Relaxed structures from a DFT study of these cases:
- trichloro(cyclopentadienyl)hafnium adsorbed on a full inhibitor layer of butanethiol (bound by BuSH → C4H9S* + ½ H2; 6.1 per nm²) on bare Cu(111)
- the reaction [C4H9S]* + HfCpCl3 → Cl* + [C4H9S]Hf(C5H5)Cl2 (HfCpCl3 = trichloro(cyclopentadienyl)hafnium) at a full inhibitor layer of butanethiol (bound by BuSH → C4H9S* + ½ H2; 6.1 per nm²) on bare Cu(111)
- the reaction HfCpCl3 → Hf(C5H5)Cl2* + Cl* (HfCpCl3 = trichloro(cyclopentadienyl)hafnium) at a full inhibitor layer of butanethiol (bound by BuSH → C4H9S* + ½ H2; 6.1 per nm²) on bare Cu(111)
- the reaction HfCpCl3 → HfCl3* + C5H5* (HfCpCl3 = trichloro(cyclopentadienyl)hafnium) at a full inhibitor layer of butanethiol (bound by BuSH → C4H9S* + ½ H2; 6.1 per nm²) on bare Cu(111)
- trichloro(cyclopentadienyl)hafnium adsorbed on a full inhibitor layer of butanethiol (bound by BuSH → C4H9S* + ½ H2; 6.1 per nm²), less one molecule per cell, on bare Cu(111)
- the reaction [C4H9S]* + HfCpCl3 → Cl* + [C4H9S]Hf(C5H5)Cl2 (HfCpCl3 = trichloro(cyclopentadienyl)hafnium) at a full inhibitor layer of butanethiol (bound by BuSH → C4H9S* + ½ H2; 6.1 per nm²), less one molecule per cell, on bare Cu(111)
- the reaction HfCpCl3 → Hf(C5H5)Cl2* + Cl* (HfCpCl3 = trichloro(cyclopentadienyl)hafnium) at a full inhibitor layer of butanethiol (bound by BuSH → C4H9S* + ½ H2; 6.1 per nm²), less one molecule per cell, on bare Cu(111)

They can include metastable forms and reference structures, such as a clean host or a free molecule. Learned potentials proposed many of the starting structures, and made any amorphous part.

A slab (C37Cl3Cu108H77HfS8), relaxed in r2SCAN+rVV10 with the first 54 atoms held:
234
Lattice="13.0813 0 0 -6.5407 11.3288 0 0 0 32.5" pbc="T T F"
Cu 2.907 0 6
Cu 7.267 0 6
Cu 11.628 0 6
Cu 0.727 1.259 6
Cu 5.087 1.259 6
Cu 9.448 1.259 6
Cu -1.454 2.518 6
Cu 2.907 2.518 6
Cu 7.267 2.518 6
Cu 0.727 3.776 6
Cu 5.087 3.776 6
Cu 9.448 3.776 6
Cu -1.454 5.035 6
Cu 2.907 5.035 6
Cu 7.267 5.035 6
Cu -3.634 6.294 6
Cu 0.727 6.294 6
Cu 5.087 6.294 6
Cu -1.454 7.553 6
Cu 2.907 7.553 6
Cu 7.267 7.553 6
Cu -3.634 8.811 6
Cu 0.727 8.811 6
Cu 5.087 8.811 6
Cu -5.814 10.07 6
Cu -1.453 10.07 6
Cu 2.907 10.07 6
Cu 1.454 0 8.056
Cu 5.814 0 8.056
Cu 10.174 0 8.056
Cu -0.727 1.259 8.056
Cu 3.634 1.259 8.056
Cu 7.994 1.259 8.056
Cu 1.454 2.518 8.056
Cu 5.814 2.518 8.056
Cu 10.174 2.518 8.056
Cu -0.727 3.776 8.056
Cu 3.634 3.776 8.056
Cu 7.994 3.776 8.056
Cu -2.907 5.035 8.056
Cu 1.454 5.035 8.056
Cu 5.814 5.035 8.056
Cu -0.727 6.294 8.056
Cu 3.634 6.294 8.056
Cu 7.994 6.294 8.056
Cu -2.907 7.553 8.056
Cu 1.454 7.553 8.056
Cu 5.814 7.553 8.056
Cu -5.087 8.811 8.056
Cu -0.727 8.811 8.056
Cu 3.634 8.811 8.056
Cu -2.907 10.07 8.056
Cu 1.454 10.07 8.056
Cu 5.814 10.07 8.056
Cu 2.17 1.25 10.142
Cu 6.527 1.24 10.134
Cu 10.887 1.247 10.142
Cu -0.013 2.503 10.076
Cu 4.359 2.524 10.118
Cu 8.716 2.513 10.097
Cu 2.187 3.747 10.088
Cu 6.524 3.743 10.104
Cu 10.893 3.751 10.104
Cu -0.037 5.023 10.084
Cu 4.362 5.023 10.105
Cu 8.723 5.022 10.107
Cu -2.19 6.295 10.099
Cu 2.187 6.298 10.087
Cu 6.522 6.303 10.103
Cu -0.012 7.541 10.077
Cu 4.359 7.521 10.119
Cu 8.715 7.537 10.093
Cu -2.194 8.8 10.138
Cu 2.168 8.798 10.14
Cu 6.528 8.808 10.134
Cu -4.36 10.068 10.096
Cu 0.001 10.061 10.099
Cu 4.362 10.064 10.095
Cu -2.179 11.314 10.097
Cu 2.182 11.31 10.095
Cu 6.543 11.314 10.101
Cu 0.737 3.794 12.075
Cu -1.427 5.025 12.139
Cu 2.873 5.024 12.091
Cu 7.282 5.023 12.062
Cu -3.634 6.315 12.145
Cu 0.738 6.252 12.074
Cu -3.628 8.798 12.149
Cu 5.087 8.773 12.147
Cu -5.808 10.118 12.143
Cu -1.448 10.118 12.145
Cu 2.909 10.101 12.136
Cu -3.631 11.278 12.143
Cu 0.734 11.254 12.142
Cu 0.726 1.288 12.157
Cu 5.089 1.277 12.151
Cu 9.45 1.255 12.151
Cu -1.436 2.563 12.158
Cu 2.882 2.599 12.19
Cu 7.265 2.567 12.152
Cu 9.452 3.735 12.165
Cu 5.093 3.778 12.217
Cu 5.093 6.268 12.218
Cu 2.879 7.449 12.188
Cu -1.436 7.478 12.154
Cu 7.261 7.48 12.152
Cu 0.72 8.76 12.156
Cu 5.091 11.257 12.152
S 7.914 1.241 13.903
S 12.283 1.211 13.921
S 3.57 1.253 13.903
S -2.835 5.012 13.946
S -0.837 8.816 13.917
S 3.563 8.789 13.894
S 7.933 8.779 13.902
S 5.151 5.022 14.136
H 0.04 4.168 14.511
H 7.367 4.148 14.568
H -0.042 5.913 14.649
H 7.346 5.917 14.626
C 6.811 5.015 14.939
H 0.993 0.252 15.216
H 9.743 0.44 15.248
C -0.259 4.981 15.187
H 0.969 9.709 15.235
H 5.4 0.493 15.265
H 0.981 2.015 15.333
H 9.614 2.205 15.296
H 5.235 2.261 15.296
H -3.482 7.706 15.263
H 5.214 7.709 15.253
H 0.97 7.944 15.256
C 0.333 8.827 15.347
H -3.322 9.469 15.306
H 5.417 9.474 15.261
C 0.351 1.123 15.368
C 4.69 1.316 15.374
C 9.046 1.274 15.367
C -4.035 8.643 15.376
C 4.69 8.664 15.354
H 2.372 4.134 15.507
C -1.743 4.886 15.451
H 2.319 5.88 15.587
H -2 3.931 15.918
C 2.068 4.972 16.143
H -2.082 5.689 16.113
C 0.578 4.913 16.458
C 6.721 4.96 16.453
H 12.007 0.137 16.633
H 8.663 4.072 16.648
C 3.892 8.746 16.64
C -0.446 8.837 16.648
H 7.674 0.243 16.653
H 3.305 0.293 16.657
C -0.447 1.036 16.655
C 3.89 1.221 16.659
C 8.249 1.177 16.654
H 11.943 1.885 16.715
H 3.165 2.043 16.696
H 7.512 1.987 16.695
H 8.67 5.814 16.723
H 3.162 7.929 16.665
H 7.507 7.874 16.666
H -1.136 7.985 16.667
C -4.845 8.692 16.657
H -5.43 9.618 16.676
H -1.073 9.736 16.69
H 3.313 9.678 16.651
H 6.154 4.074 16.764
H 6.162 5.825 16.829
H 0.336 3.987 16.997
H 2.69 4.953 17.043
C 8.12 4.929 17.062
H 0.292 5.736 17.127
H 1.136 0.169 17.826
H 5.522 0.469 17.849
H 9.921 0.465 17.808
H 1.08 7.881 17.81
H 5.542 9.457 17.827
H 1.175 9.62 17.826
C 0.442 1.013 17.892
C 9.14 1.229 17.893
C 4.774 1.267 17.903
H 1.072 1.909 17.895
H 5.335 2.208 17.913
H 9.662 2.193 17.92
H -3.417 7.667 17.902
H 5.314 7.723 17.888
C -3.968 8.616 17.904
C 4.775 8.677 17.881
C 0.466 8.787 17.867
H -3.208 9.405 17.86
C 8.122 4.863 18.581
H 7.588 3.978 18.936
H 1.653 3.775 18.993
H 9.139 4.823 18.98
H 7.624 5.732 19.015
H 7.89 0.042 19.214
H 12.066 0.06 19.188
H 3.425 0.194 19.228
C -0.356 0.932 19.186
C 8.363 1.027 19.187
C 3.978 1.138 19.195
C -4.767 8.744 19.195
C -0.302 8.825 19.181
C 3.983 8.822 19.173
H 3.448 9.776 19.205
H -0.981 1.819 19.321
H 7.57 1.77 19.291
H 3.248 1.948 19.283
H -0.976 7.969 19.271
H 3.239 8.026 19.263
H 7.547 7.97 19.263
H -5.275 9.71 19.25
H -0.91 9.731 19.252
Cl 4.564 5.099 19.409
H 1.29 6.398 19.365
C 1.401 4.245 19.931
H 0.374 8.815 20.04
H 0.3 0.848 20.055
H 9.014 1.107 20.06
H 4.625 1.182 20.073
C 1.211 5.637 20.127
H -4.124 8.655 20.073
H 4.629 8.766 20.05
C 1.243 3.604 21.179
H 1.361 2.549 21.371
Hf 3.269 5.019 21.355
C 0.931 5.852 21.496
H 0.76 6.808 21.966
C 0.963 4.598 22.15
Cl 3.83 6.956 22.533
Cl 4.185 3.286 22.624
H 0.82 4.428 23.206

A slab (C32Cu108H72S8), relaxed in r2SCAN+rVV10 with the first 54 atoms held:
220
Lattice="13.0813 0 0 -6.5407 11.3288 0 0 0 27.5" pbc="T T F"
Cu 2.907 0 6
Cu 7.267 0 6
Cu 11.628 0 6
Cu 0.727 1.259 6
Cu 5.087 1.259 6
Cu 9.448 1.259 6
Cu -1.454 2.518 6
Cu 2.907 2.518 6
Cu 7.267 2.518 6
Cu 0.727 3.776 6
Cu 5.087 3.776 6
Cu 9.448 3.776 6
Cu -1.454 5.035 6
Cu 2.907 5.035 6
Cu 7.267 5.035 6
Cu -3.634 6.294 6
Cu 0.727 6.294 6
Cu 5.087 6.294 6
Cu -1.454 7.553 6
Cu 2.907 7.553 6
Cu 7.267 7.553 6
Cu -3.634 8.811 6
Cu 0.727 8.811 6
Cu 5.087 8.811 6
Cu -5.814 10.07 6
Cu -1.453 10.07 6
Cu 2.907 10.07 6
Cu 1.454 0 8.055
Cu 5.814 0 8.055
Cu 10.174 0 8.055
Cu -0.727 1.259 8.055
Cu 3.634 1.259 8.055
Cu 7.994 1.259 8.055
Cu 1.454 2.518 8.055
Cu 5.814 2.518 8.055
Cu 10.174 2.518 8.055
Cu -0.727 3.776 8.055
Cu 3.634 3.776 8.055
Cu 7.994 3.776 8.055
Cu -2.907 5.035 8.055
Cu 1.454 5.035 8.055
Cu 5.814 5.035 8.055
Cu -0.727 6.294 8.055
Cu 3.634 6.294 8.055
Cu 7.994 6.294 8.055
Cu -2.907 7.553 8.055
Cu 1.454 7.553 8.055
Cu 5.814 7.553 8.055
Cu -5.087 8.811 8.055
Cu -0.727 8.811 8.055
Cu 3.634 8.811 8.055
Cu -2.907 10.07 8.055
Cu 1.454 10.07 8.055
Cu 5.814 10.07 8.055
Cu 2.171 1.25 10.14
Cu 6.528 1.239 10.134
Cu 10.887 1.248 10.143
Cu -0.014 2.504 10.077
Cu 4.36 2.523 10.116
Cu 8.716 2.513 10.098
Cu 2.186 3.748 10.088
Cu 6.525 3.743 10.103
Cu 10.894 3.751 10.107
Cu -0.038 5.024 10.087
Cu 4.362 5.023 10.103
Cu 8.723 5.022 10.108
Cu -2.189 6.294 10.1
Cu 2.186 6.299 10.088
Cu 6.523 6.302 10.102
Cu -0.012 7.542 10.078
Cu 4.36 7.521 10.117
Cu 8.715 7.535 10.092
Cu -2.193 8.8 10.137
Cu 2.17 8.799 10.139
Cu 6.529 8.807 10.132
Cu -4.359 10.068 10.093
Cu 0.002 10.061 10.1
Cu 4.362 10.065 10.095
Cu -2.178 11.314 10.095
Cu 2.182 11.31 10.096
Cu 6.543 11.314 10.1
Cu 5.088 1.275 12.147
Cu 0.736 3.795 12.076
Cu -1.43 5.026 12.146
Cu 2.872 5.025 12.089
Cu 7.282 5.023 12.064
Cu -3.634 6.316 12.146
Cu 0.737 6.253 12.076
Cu -3.63 8.797 12.145
Cu 5.09 8.774 12.143
Cu -5.807 10.119 12.139
Cu -1.449 10.115 12.143
Cu 2.913 10.102 12.138
Cu -3.629 11.275 12.139
Cu 0.734 11.253 12.143
Cu 0.728 1.288 12.154
Cu 9.45 1.255 12.152
Cu -1.435 2.563 12.163
Cu 2.883 2.6 12.185
Cu 7.265 2.568 12.152
Cu 9.452 3.735 12.167
Cu 5.094 3.776 12.21
Cu 5.095 6.27 12.212
Cu 2.882 7.449 12.187
Cu -1.438 7.481 12.156
Cu 7.263 7.479 12.153
Cu 0.726 8.761 12.155
Cu 5.094 11.26 12.152
S 3.562 1.245 13.897
S 7.91 1.244 13.903
S 12.295 1.21 13.923
S -0.808 8.814 13.916
S 3.57 8.793 13.894
S 7.927 8.788 13.9
S -2.852 5.022 13.951
S 5.137 5.021 14.122
H 0.011 4.159 14.537
H 7.342 4.147 14.618
H -0.057 5.906 14.651
H 7.319 5.916 14.674
C 6.775 5.014 14.97
H 1.006 0.275 15.233
H 5.395 0.449 15.234
H 9.756 0.462 15.238
C -0.281 4.983 15.203
H 0.993 2.04 15.319
H 5.248 2.218 15.289
H 9.604 2.225 15.293
H -3.482 7.72 15.258
H 5.231 7.734 15.254
H 0.987 7.913 15.254
H -3.304 9.482 15.273
H 5.423 9.499 15.252
H 0.994 9.679 15.255
C 0.363 1.148 15.372
C 4.694 1.278 15.359
C 9.049 1.286 15.363
C -4.024 8.665 15.362
C 4.701 8.685 15.352
C 0.355 8.799 15.355
H 2.342 4.122 15.53
C -1.767 4.904 15.464
H 2.312 5.869 15.599
H -2.036 3.956 15.938
H -2.103 5.717 16.115
C 2.047 4.967 16.16
C 0.556 4.929 16.475
C 6.619 4.962 16.478
H 3.31 0.25 16.637
C 3.9 1.175 16.646
C 3.909 8.771 16.642
H 7.697 0.231 16.65
H 12.037 0.176 16.668
C -0.43 1.084 16.663
C 8.258 1.173 16.652
H 11.948 1.924 16.702
H 3.18 1.999 16.697
H 7.507 1.971 16.695
H -1.125 7.946 16.654
H 7.517 7.938 16.672
H 3.174 7.959 16.671
C -4.819 8.741 16.65
C -0.433 8.796 16.65
H -5.385 9.68 16.671
H -1.06 9.696 16.692
H 3.337 9.707 16.657
H 6.048 4.069 16.763
H 8.558 4.093 16.8
H 6.032 5.822 16.823
H 8.543 5.838 16.857
H 0.311 4.017 17.034
H 2.661 4.942 17.065
H 0.283 5.768 17.128
C 7.981 4.95 17.167
H 5.534 0.398 17.816
H 9.939 0.483 17.806
H 1.062 7.818 17.846
H -3.154 9.427 17.828
H 5.558 9.486 17.83
H 1.176 0.282 17.851
C 0.462 1.111 17.9
C 4.791 1.199 17.885
C 9.148 1.237 17.89
H 1.067 2.024 17.887
H 5.36 2.136 17.901
H 9.66 2.206 17.917
H -3.397 7.696 17.885
H 5.352 7.751 17.871
C -3.929 8.655 17.887
C 0.462 8.734 17.883
C 4.8 8.697 17.879
H 1.18 9.561 17.852
C 7.873 4.899 18.683
H 7.336 4.004 19.007
H 7.324 5.763 19.066
H 7.9 0.041 19.204
H 3.439 0.121 19.198
H 12.153 0.121 19.243
C -0.332 1.037 19.197
C 8.375 1.026 19.185
C 4.001 1.059 19.18
H 8.856 4.89 19.16
H -1.028 7.943 19.246
C -4.709 8.809 19.186
C -0.329 8.782 19.183
C 4.013 8.82 19.177
H -5.206 9.781 19.234
H 3.469 9.768 19.219
H 7.582 1.769 19.297
H -1.021 1.881 19.282
H 3.281 1.874 19.29
H 3.278 8.016 19.267
H 7.597 8.043 19.272
H -0.916 9.702 19.253
H 4.669 8.774 20.048
H 0.325 1.051 20.069
H 4.658 1.071 20.052
H 9.028 1.098 20.057
H -4.056 8.724 20.057
H 0.328 8.738 20.053

A slab (C32Cu108H72S8), relaxed in r2SCAN+rVV10 with the first 54 atoms held:
220
Lattice="13.0813 0 0 -6.5407 11.3288 0 0 0 27.5" pbc="T T F"
Cu 2.907 0 6
Cu 7.267 0 6
Cu 11.628 0 6
Cu 0.727 1.259 6
Cu 5.087 1.259 6
Cu 9.448 1.259 6
Cu -1.454 2.518 6
Cu 2.907 2.518 6
Cu 7.267 2.518 6
Cu 0.727 3.776 6
Cu 5.087 3.776 6
Cu 9.448 3.776 6
Cu -1.454 5.035 6
Cu 2.907 5.035 6
Cu 7.267 5.035 6
Cu -3.634 6.294 6
Cu 0.727 6.294 6
Cu 5.087 6.294 6
Cu -1.454 7.553 6
Cu 2.907 7.553 6
Cu 7.267 7.553 6
Cu -3.634 8.811 6
Cu 0.727 8.811 6
Cu 5.087 8.811 6
Cu -5.814 10.07 6
Cu -1.453 10.07 6
Cu 2.907 10.07 6
Cu 1.454 0 8.055
Cu 5.814 0 8.055
Cu 10.174 0 8.055
Cu -0.727 1.259 8.055
Cu 3.634 1.259 8.055
Cu 7.994 1.259 8.055
Cu 1.454 2.518 8.055
Cu 5.814 2.518 8.055
Cu 10.174 2.518 8.055
Cu -0.727 3.776 8.055
Cu 3.634 3.776 8.055
Cu 7.994 3.776 8.055
Cu -2.907 5.035 8.055
Cu 1.454 5.035 8.055
Cu 5.814 5.035 8.055
Cu -0.727 6.294 8.055
Cu 3.634 6.294 8.055
Cu 7.994 6.294 8.055
Cu -2.907 7.553 8.055
Cu 1.454 7.553 8.055
Cu 5.814 7.553 8.055
Cu -5.087 8.811 8.055
Cu -0.727 8.811 8.055
Cu 3.634 8.811 8.055
Cu -2.907 10.07 8.055
Cu 1.454 10.07 8.055
Cu 5.814 10.07 8.055
Cu 2.174 1.242 10.138
Cu 6.532 1.248 10.13
Cu 10.889 1.248 10.138
Cu -0.008 2.502 10.074
Cu 4.362 2.518 10.111
Cu 8.719 2.527 10.108
Cu 2.181 3.747 10.09
Cu 10.891 3.748 10.099
Cu 6.534 3.757 10.119
Cu -0.028 5.021 10.08
Cu 4.357 5.019 10.095
Cu 8.7 5.023 10.137
Cu -2.192 6.296 10.1
Cu 2.181 6.298 10.094
Cu 6.535 6.288 10.111
Cu -0.009 7.54 10.075
Cu 4.35 7.545 10.083
Cu 8.719 7.519 10.112
Cu -2.194 8.797 10.135
Cu 2.169 8.805 10.138
Cu 6.532 8.8 10.133
Cu -4.357 10.064 10.099
Cu 0 10.061 10.095
Cu 4.363 10.072 10.094
Cu -2.179 11.311 10.095
Cu 2.184 11.315 10.092
Cu 6.546 11.312 10.1
Cu 0.736 1.286 12.15
Cu 5.1 1.262 12.14
Cu 9.461 1.261 12.145
Cu 0.733 3.797 12.101
Cu -1.428 5.019 12.108
Cu 2.877 5.019 12.107
Cu 0.729 6.24 12.097
Cu 5.034 6.318 12.093
Cu -3.625 8.782 12.149
Cu 0.729 8.758 12.147
Cu 5.085 8.789 12.139
Cu -5.809 10.115 12.143
Cu -1.447 10.094 12.135
Cu 2.917 10.105 12.14
Cu 0.734 11.24 12.129
Cu 5.098 11.271 12.147
Cu -1.425 2.568 12.152
Cu 2.878 2.588 12.168
Cu 7.278 2.552 12.154
Cu 9.487 3.749 12.188
Cu 5.064 3.758 12.193
Cu 7.282 5.018 12.173
Cu -3.593 6.291 12.192
Cu -1.429 7.471 12.158
Cu 2.866 7.454 12.184
Cu 7.262 7.476 12.162
Cu -3.629 11.27 12.158
S 3.64 1.192 13.902
S 7.93 1.17 13.894
S 12.298 1.247 13.914
S 5.825 5.019 13.924
S -0.777 8.745 13.92
S 3.577 8.781 13.897
S 7.936 8.806 13.9
S 9.714 5.006 14.069
H -1.231 4.108 14.8
H -1.256 5.882 14.879
C -1.828 4.975 15.098
H 9.779 0.276 15.159
H 1.064 0.423 15.222
H 7.137 3.472 15.202
H 0.899 7.57 15.2
H 5.352 7.801 15.196
H -3.278 9.536 15.231
H -1.458 11.154 15.25
C 9.08 1.094 15.344
H 5.573 1.517 15.291
H 9.639 2.034 15.331
H 0.945 2.186 15.305
H -3.484 7.775 15.287
C 4.732 8.689 15.341
H 1.112 9.32 15.294
H 5.374 9.571 15.278
C 4.716 0.849 15.367
C 0.371 1.257 15.362
C 0.374 8.516 15.353
C -4.008 8.733 15.359
C 6.343 4.17 15.479
H 5.471 3.609 15.824
H 7.636 5.748 16.122
C 6.808 5.158 16.529
C 8.3 0.914 16.632
H 3.456 2.036 16.638
C -2.223 4.899 16.562
H 3.314 7.742 16.643
C 3.941 8.641 16.634
H -5.358 9.804 16.64
H 1.208 11.295 16.602
H 12.108 0.197 16.651
H 3.127 0.317 16.705
C -0.42 1.144 16.65
C 3.939 1.051 16.652
H 7.543 1.7 16.71
H 11.903 1.934 16.683
H 10.234 4.011 16.716
H -1.142 7.738 16.662
H 7.56 8.061 16.727
C -0.404 8.549 16.653
C -4.785 8.868 16.654
H -0.982 9.478 16.701
H 3.253 9.494 16.669
H -2.857 5.759 16.812
H 5.994 5.855 16.76
H -0.409 3.983 17.267
H -0.402 5.729 17.363
C -1.034 4.847 17.514
H 8.09 3.779 17.564
H 9.943 0.159 17.806
H 1.232 0.449 17.836
H 5.601 1.712 17.836
C 7.252 4.444 17.803
H 1.077 7.524 17.838
H 5.505 7.795 17.85
H 5.49 9.541 17.827
H -3.111 9.627 17.778
C 4.826 0.942 17.888
C 9.195 0.957 17.867
C 0.462 1.224 17.892
H 9.763 1.895 17.865
H 1.002 2.178 17.893
H -3.324 7.899 17.906
C 0.495 8.452 17.881
C 4.837 8.662 17.87
C -3.874 8.847 17.88
H 1.23 9.264 17.852
H -1.181 11.314 17.875
H 6.44 3.801 18.162
H 8.469 6.064 18.566
C 7.663 5.408 18.904
C -1.484 4.771 18.967
H -2.125 3.9 19.131
H 12.237 0.109 19.22
C 8.411 0.84 19.167
C -0.326 1.071 19.185
C 4.05 1.082 19.19
H 3.526 2.041 19.232
H -2.07 5.653 19.241
H 6.823 6.041 19.201
H -1.008 7.694 19.247
H 3.409 7.787 19.249
C -0.289 8.513 19.185
C 4.047 8.671 19.171
C -4.635 9.04 19.185
H 3.397 9.549 19.232
H -5.158 9.999 19.198
H 1.295 11.24 19.201
H 3.299 0.294 19.289
H 7.704 1.667 19.272
H 11.999 1.854 19.277
H 7.696 8.258 19.322
H -0.851 9.448 19.263
H -0.639 4.701 19.655
H 8.014 4.881 19.794
H 9.074 0.855 20.035
H 4.708 8.687 20.04
H -3.963 9.014 20.046
H 4.711 1.023 20.057
H 0.325 1.131 20.06
H 0.37 8.447 20.053

A slab (C37Cl3Cu108H77HfS8), relaxed in r2SCAN+rVV10 with the first 54 atoms held:
234
Lattice="13.0813 0 0 -6.5407 11.3288 0 0 0 32.5" pbc="T T F"
Cu 2.907 0 6
Cu 7.267 0 6
Cu 11.628 0 6
Cu 0.727 1.259 6
Cu 5.087 1.259 6
Cu 9.448 1.259 6
Cu -1.454 2.518 6
Cu 2.907 2.518 6
Cu 7.267 2.518 6
Cu 0.727 3.776 6
Cu 5.087 3.776 6
Cu 9.448 3.776 6
Cu -1.454 5.035 6
Cu 2.907 5.035 6
Cu 7.267 5.035 6
Cu -3.634 6.294 6
Cu 0.727 6.294 6
Cu 5.087 6.294 6
Cu -1.454 7.553 6
Cu 2.907 7.553 6
Cu 7.267 7.553 6
Cu -3.634 8.811 6
Cu 0.727 8.811 6
Cu 5.087 8.811 6
Cu -5.814 10.07 6
Cu -1.453 10.07 6
Cu 2.907 10.07 6
Cu 1.454 0 8.056
Cu 5.814 0 8.056
Cu 10.174 0 8.056
Cu -0.727 1.259 8.056
Cu 3.634 1.259 8.056
Cu 7.994 1.259 8.056
Cu 1.454 2.518 8.056
Cu 5.814 2.518 8.056
Cu 10.174 2.518 8.056
Cu -0.727 3.776 8.056
Cu 3.634 3.776 8.056
Cu 7.994 3.776 8.056
Cu -2.907 5.035 8.056
Cu 1.454 5.035 8.056
Cu 5.814 5.035 8.056
Cu -0.727 6.294 8.056
Cu 3.634 6.294 8.056
Cu 7.994 6.294 8.056
Cu -2.907 7.553 8.056
Cu 1.454 7.553 8.056
Cu 5.814 7.553 8.056
Cu -5.087 8.811 8.056
Cu -0.727 8.811 8.056
Cu 3.634 8.811 8.056
Cu -2.907 10.07 8.056
Cu 1.454 10.07 8.056
Cu 5.814 10.07 8.056
Cu 2.172 1.244 10.13
Cu 6.523 1.249 10.129
Cu 10.886 1.243 10.131
Cu 0 2.512 10.092
Cu 4.362 2.528 10.105
Cu 8.717 2.517 10.087
Cu 2.169 3.755 10.112
Cu 6.53 3.766 10.139
Cu 10.91 3.757 10.105
Cu -0.017 5.024 10.091
Cu 4.351 5.026 10.091
Cu 8.695 5.015 10.079
Cu -2.191 6.282 10.119
Cu 2.165 6.299 10.113
Cu 6.524 6.292 10.121
Cu -0.009 7.53 10.088
Cu 4.357 7.524 10.1
Cu 8.715 7.53 10.09
Cu -2.196 8.804 10.13
Cu 2.168 8.805 10.126
Cu 6.528 8.808 10.131
Cu -4.364 10.061 10.102
Cu -0.005 10.062 10.094
Cu 4.36 10.065 10.089
Cu -2.178 11.313 10.099
Cu 2.176 11.314 10.088
Cu 6.546 11.311 10.107
Cu 5.076 1.278 12.148
Cu 9.431 1.263 12.143
Cu -1.447 2.544 12.146
Cu 9.514 3.742 12.108
Cu 0.733 3.775 12.146
Cu 2.889 5.035 12.091
Cu 0.732 6.281 12.147
Cu 9.438 6.273 12.135
Cu -1.472 7.486 12.14
Cu 7.244 7.514 12.139
Cu 0.718 8.772 12.139
Cu 5.074 8.783 12.139
Cu -1.455 10.119 12.148
Cu 2.903 10.123 12.124
Cu -3.633 11.259 12.132
Cu 0.722 11.254 12.126
Cu 5.083 11.26 12.138
Cu 0.732 1.269 12.154
Cu 2.89 2.592 12.156
Cu 7.265 2.582 12.152
Cu 5.099 3.784 12.204
Cu -1.443 5.024 12.16
Cu 7.266 5.059 12.163
Cu 5.088 6.292 12.199
Cu 2.887 7.48 12.161
Cu -3.632 8.771 12.153
Cu -5.819 10.106 12.172
S 7.831 1.227 13.883
S 12.278 1.249 13.898
S 3.5 1.277 13.88
S 8.908 4.908 13.914
S -0.809 8.815 13.892
S 3.515 8.838 13.876
S -5.083 8.877 13.932
S 4.641 5.045 14.048
Cl 0.068 5.039 14.103
H -2.45 6.354 14.84
H 9.633 2.13 15.188
H 5.255 2.31 15.154
H 6.56 5.997 15.168
H 5.29 7.935 15.218
H 1.004 9.723 15.187
H 5.314 9.706 15.207
H -3.672 10.328 15.233
H 9.604 0.357 15.254
H 1.023 0.572 15.306
C 8.989 1.258 15.322
C 4.616 1.445 15.345
H 0.809 2.333 15.314
H 6.568 4.239 15.259
C -3.294 5.808 15.268
H 0.912 7.956 15.324
C 4.671 8.829 15.317
H 5.244 0.55 15.354
C 0.289 1.376 15.389
C 5.936 5.123 15.369
H -3.17 8.641 15.37
C 0.329 8.88 15.351
C -4.032 9.309 15.395
H 9.057 6.528 15.648
H -2.159 4.115 15.921
C 10.236 4.852 16.354
H 11.964 0.33 16.625
C 8.194 1.326 16.612
C 3.808 1.597 16.619
H 7.576 2.232 16.605
H 3.234 2.53 16.581
C 3.882 8.844 16.611
C -0.465 9.01 16.637
H 3.22 9.718 16.623
H -1.038 9.945 16.628
H 7.496 0.482 16.658
H 3.073 0.789 16.683
C -0.544 1.264 16.652
H 11.799 2.071 16.674
H 9.368 4.304 16.741
H 3.228 7.966 16.653
H -1.201 8.202 16.686
H 7.766 8.177 16.692
C -4.832 9.162 16.674
H -5.648 9.893 16.684
C 5.318 5.19 16.751
H 4.686 6.08 16.841
H 4.653 4.335 16.908
H -1.257 6.093 17.088
C -2.15 5.599 17.487
H 7.078 6.055 17.644
H 7.025 4.308 17.72
H 9.716 0.425 17.837
C 9.087 1.322 17.848
H 9.777 2.171 17.795
H 5.436 2.374 17.799
C 6.404 5.207 17.825
H 1.031 8.038 17.835
H 5.437 7.992 17.833
C 4.787 8.874 17.837
H 5.458 9.735 17.768
H 1.094 0.549 17.852
H 5.264 0.636 17.88
C 0.304 1.304 17.922
C 4.693 1.572 17.863
H -2.814 6.392 17.855
H -3.156 8.587 17.886
C 0.429 8.95 17.872
C -3.969 9.318 17.922
H 1.139 9.785 17.851
H -3.482 10.3 17.914
H 0.819 2.27 17.989
H -1.036 3.938 18.303
C -1.747 4.696 18.641
Cl 1.957 5.377 18.747
H 12.059 0.085 19.136
C 8.295 1.383 19.147
H 10.467 4.186 19.071
C 4.001 8.933 19.139
H 7.615 0.531 19.235
C -0.522 1.056 19.178
C 3.894 1.715 19.152
H 7.689 2.293 19.196
H 3.325 2.649 19.154
C 5.842 5.286 19.237
H -1.035 8.116 19.235
H 3.325 8.079 19.222
H 7.847 8.153 19.244
C -0.363 8.977 19.173
C -4.763 9.139 19.209
H 3.39 9.839 19.192
H -0.977 9.88 19.249
H 3.181 0.894 19.267
H 11.779 1.811 19.298
H -5.56 9.883 19.291
H 5.188 4.434 19.445
H -1.26 5.269 19.433
H 5.248 6.193 19.373
H 8.956 1.374 20.017
H 4.548 1.719 20.028
H 6.632 5.292 19.99
H 0.299 8.945 20.041
H 4.659 8.919 20.01
H 0.099 1.067 20.077
H -4.123 9.235 20.089
H -0.149 3.42 20.533
Hf 2.146 5.324 21.088
C 0.372 3.747 21.419
H 2.036 2.259 21.607
C 1.545 3.153 21.964
H -0.795 5.552 22.059
Cl 3.774 6.69 22.072
C 0.056 4.903 22.193
C 1.901 3.898 23.121
C 0.993 4.96 23.263
H 2.765 3.72 23.742
H 1.044 5.736 24.013
